Relaxed surfaces of ZrS2 (P-3m1)

Miller indices refer to the conventional cell with roughly a = 3.7 Å, c = 5.8 Å. A slab's termination, or an adsorbate's site, needn't be the most stable one. Unless it was free, the lattice is the bulk crystal's, which may come from another functional.

A (0001) slab (4 S and 2 Zr atoms), relaxed in r2SCAN+rVV10:
6
Lattice="3.6745 0 0 -1.8372 3.1822 0 0 0 23.7472" pbc="T T F"
S 1.837 1.061 7.498
Zr 0 0 8.938
S 0 2.121 10.38
S 1.837 1.061 13.368
Zr 0 0 14.81
S 0 2.121 16.249

A (0001) slab with H added as an adsorbate (1 H, 12 S and 6 Zr atoms, net moment 1 μB), relaxed in r2SCAN+rVV10 with the first 9 atoms held:
19
Lattice="0 6.3644 0 -5.5117 3.1822 0 0 0 23.7472" pbc="T T F"
S -1.837 1.061 6.248
S -3.674 4.243 6.248
S 0 4.243 6.248
Zr 0 0 7.688
Zr -1.837 3.182 7.688
Zr -3.674 6.364 7.688
S -3.674 2.121 9.13
S 0 2.121 9.13
S -1.837 5.304 9.13
S -1.784 1.091 12.121
S -0.007 4.164 12.123
S -3.739 4.272 12.119
Zr -1.967 3.243 13.534
Zr -0.007 6.223 13.53
Zr -3.559 6.423 13.533
S -0.008 2.119 14.996
S -1.843 5.294 15.055
S -3.685 8.475 15.055
H -0.006 2.093 16.34

A (0001) slab with H added as an adsorbate (1 H, 12 S and 6 Zr atoms, net moment 1 μB), relaxed in HSE06+D4 with the first 9 atoms held:
19
Lattice="0 6.3644 0 -5.5117 3.1822 0 0 0 23.7472" pbc="T T F"
S -1.837 1.061 6.248
S -3.674 4.243 6.248
S 0 4.243 6.248
Zr 0 0 7.688
Zr -1.837 3.182 7.688
Zr -3.674 6.364 7.688
S -3.674 2.121 9.13
S 0 2.121 9.13
S -1.837 5.304 9.13
S -1.76 1.082 12.091
S -3.732 4.264 12.09
S -5.502 7.344 12.103
Zr -1.951 3.261 13.484
Zr -3.542 6.444 13.483
Zr -5.501 9.404 13.507
S -5.502 5.309 14.934
S -3.655 2.132 15
S -1.838 5.315 14.999
H -5.502 5.343 16.275
